Relaxed surfaces of SrNd2O4 (Cmcm)

Miller indices refer to the conventional cell with roughly a = 3.5 Å, b = 11.5 Å, c = 11.3 Å. A slab's termination, or an adsorbate's site, needn't be the most stable one. Unless it was free, the lattice is the bulk crystal's, which may come from another functional.

A (130) slab (12 Nd, 24 O and 6 Sr atoms), relaxed in RPBE:
42
Lattice="7.9402 0 0 0 11.6798 0 0 0 22.8581" pbc="T T F"
O 4.56 8.76 7.825
Sr 2.046 8.76 8.144
Nd 5.527 6.777 8.547
O 7.86 7.131 8.469
O 7.86 10.389 8.469
Nd 5.527 10.743 8.547
O 3.093 5.926 8.97
O 3.093 11.593 8.97
Nd 0.855 0.727 9.141
Nd 0.855 5.113 9.141
O 6.333 1.23 9.304
O 6.333 4.61 9.304
Sr 4.301 2.92 9.438
O 1.797 2.92 9.515
O 2.223 8.76 10.552
Sr 7.676 8.76 10.687
O 5.503 7.174 10.83
O 5.503 10.346 10.83
Nd 3.207 6.745 11.192
Nd 3.207 10.775 11.192
O 0.808 0 11.429
O 0.808 5.84 11.429
Nd 6.35 0.905 11.666
Nd 6.35 4.935 11.666
O 4.054 1.334 12.028
O 4.054 4.506 12.028
Sr 1.881 2.92 12.171
O 7.334 2.92 12.306
O 7.76 8.76 13.343
Sr 5.256 8.76 13.42
O 3.224 7.069 13.554
O 3.224 10.45 13.554
Nd 0.762 6.567 13.717
Nd 0.762 10.953 13.717
O 6.464 0.086 13.888
O 6.464 5.754 13.888
Nd 4.03 0.937 14.311
Nd 4.03 4.903 14.311
O 1.697 1.291 14.389
O 1.697 4.549 14.389
Sr 7.511 2.92 14.714
O 4.998 2.92 15.034

A (130) slab with C added as an adsorbate (1 C, 12 Nd, 24 O and 6 Sr atoms, net moment 2 μB), relaxed in RPBE with the first 24 atoms held:
43
Lattice="7.9402 0 0 0 11.6798 0 0 0 22.8581" pbc="T T F"
O 4.56 8.76 6.575
Sr 2.046 8.76 6.894
O 7.86 7.131 7.219
O 7.86 10.389 7.219
Nd 5.527 6.777 7.297
Nd 5.527 10.743 7.297
O 3.093 5.926 7.72
O 3.093 11.593 7.72
Nd 0.855 0.727 7.891
Nd 0.855 5.113 7.891
O 6.333 1.23 8.054
O 6.333 4.61 8.054
Sr 4.301 2.92 8.188
O 1.797 2.92 8.265
O 2.223 8.76 9.302
Sr 7.676 8.76 9.437
O 5.503 7.174 9.58
O 5.503 10.346 9.58
Nd 3.207 6.745 9.942
Nd 3.207 10.775 9.942
O 0.808 0 10.179
O 0.808 5.84 10.179
Nd 6.35 0.905 10.416
Nd 6.35 4.935 10.416
O 4.056 1.393 10.766
O 4.074 4.613 10.848
Sr 1.879 3.014 10.921
O 7.316 2.905 11.074
O 7.796 8.754 12.08
O 3.311 7.326 12.334
Sr 5.385 9.205 12.349
O 3.15 10.546 12.28
Nd 0.79 10.954 12.477
Nd 0.681 6.557 12.581
O 6.321 11.553 12.588
O 6.581 5.539 12.749
Nd 3.962 0.999 13.05
O 1.775 4.542 13.02
O 1.641 1.321 13.161
Nd 4.094 4.877 13.213
Sr 7.537 3.061 13.483
C 3.232 7.412 13.656
O 4.999 2.914 13.859

A (130) slab with C added as an adsorbate (1 C, 12 Nd, 24 O and 6 Sr atoms), relaxed in RPBE with the first 24 atoms held:
43
Lattice="7.9402 0 0 0 11.6798 0 0 0 22.8581" pbc="T T F"
O 4.56 8.76 6.575
Sr 2.046 8.76 6.894
O 7.86 7.131 7.219
O 7.86 10.389 7.219
Nd 5.527 6.777 7.297
Nd 5.527 10.743 7.297
O 3.093 5.926 7.72
O 3.093 11.593 7.72
Nd 0.855 0.727 7.891
Nd 0.855 5.113 7.891
O 6.333 1.23 8.054
O 6.333 4.61 8.054
Sr 4.301 2.92 8.188
O 1.797 2.92 8.265
O 2.223 8.76 9.302
Sr 7.676 8.76 9.437
O 5.503 7.174 9.58
O 5.503 10.346 9.58
Nd 3.207 6.745 9.942
Nd 3.207 10.775 9.942
O 0.808 0 10.179
O 0.808 5.84 10.179
Nd 6.35 0.905 10.416
Nd 6.35 4.935 10.416
O 4.054 1.344 10.771
O 4.054 4.538 10.784
Sr 1.883 3.038 10.913
O 7.313 2.939 11.113
O 7.747 8.774 12.028
O 3.235 7.11 12.341
Sr 5.221 8.949 12.308
O 3.207 10.477 12.315
Nd 0.766 10.931 12.45
O 6.433 0.044 12.644
Nd 0.883 6.683 12.55
O 6.422 5.765 12.702
Nd 4.004 0.989 13.051
O 1.673 4.556 13.138
O 1.666 1.278 13.178
Nd 3.975 4.932 13.177
Sr 7.573 2.77 13.526
O 5.026 2.938 13.742
C 6.441 6.291 13.876

A (130) slab with C added as an adsorbate (1 C, 12 Nd, 24 O and 6 Sr atoms, net moment 2 μB), relaxed in RPBE with the first 24 atoms held:
43
Lattice="7.9402 0 0 0 11.6798 0 0 0 22.8581" pbc="T T F"
O 4.56 8.76 6.575
Sr 2.046 8.76 6.894
O 7.86 7.131 7.219
O 7.86 10.389 7.219
Nd 5.527 6.777 7.297
Nd 5.527 10.743 7.297
O 3.093 5.926 7.72
O 3.093 11.593 7.72
Nd 0.855 0.727 7.891
Nd 0.855 5.113 7.891
O 6.333 1.23 8.054
O 6.333 4.61 8.054
Sr 4.301 2.92 8.188
O 1.797 2.92 8.265
O 2.223 8.76 9.302
Sr 7.676 8.76 9.437
O 5.503 7.174 9.58
O 5.503 10.346 9.58
Nd 3.207 6.745 9.942
Nd 3.207 10.775 9.942
O 0.808 0 10.179
O 0.808 5.84 10.179
Nd 6.35 0.905 10.416
Nd 6.35 4.935 10.416
O 4.055 1.338 10.769
O 4.058 4.543 10.824
Sr 1.867 2.963 10.917
O 7.314 2.939 11.094
O 7.784 8.789 12.005
O 3.14 7.091 12.32
O 3.2 10.465 12.329
Sr 5.252 8.809 12.39
Nd 0.878 6.713 12.521
Nd 0.764 10.96 12.46
O 6.457 0.094 12.657
O 6.367 5.826 12.663
Nd 4.017 0.953 13.051
O 1.685 1.325 13.124
O 1.623 4.572 13.149
Nd 3.908 4.886 13.171
Sr 7.53 2.851 13.52
O 4.98 2.939 13.743
C 6.239 6.456 13.836

A (130) slab (12 Nd, 24 O and 6 Sr atoms), relaxed in RPBE with the first 24 atoms held:
42
Lattice="7.9402 0 0 0 11.6798 0 0 0 22.8581" pbc="T T F"
O 4.56 8.76 6.575
Sr 2.046 8.76 6.894
O 7.86 7.131 7.219
O 7.86 10.389 7.219
Nd 5.527 6.777 7.297
Nd 5.527 10.743 7.297
O 3.093 5.926 7.72
O 3.093 11.593 7.72
Nd 0.855 0.727 7.891
Nd 0.855 5.113 7.891
O 6.333 1.23 8.054
O 6.333 4.61 8.054
Sr 4.301 2.92 8.188
O 1.797 2.92 8.265
O 2.223 8.76 9.302
Sr 7.676 8.76 9.437
O 5.503 7.174 9.58
O 5.503 10.346 9.58
Nd 3.207 6.745 9.942
Nd 3.207 10.775 9.942
O 0.808 0 10.179
O 0.808 5.84 10.179
Nd 6.35 0.905 10.416
Nd 6.35 4.935 10.416
O 4.048 1.343 10.767
O 4.061 4.515 10.787
Sr 1.874 2.921 10.928
O 7.329 2.908 11.062
O 7.775 8.744 12.092
Sr 5.305 9.013 12.175
O 3.221 7.07 12.31
O 3.142 10.473 12.297
Nd 0.792 6.582 12.465
Nd 0.756 10.957 12.465
O 6.308 11.531 12.562
O 6.574 5.576 12.696
Nd 4 0.955 13.052
O 1.661 1.303 13.134
O 1.732 4.555 13.143
Nd 4.035 4.92 13.067
Sr 7.497 3.136 13.474
O 4.987 2.909 13.786
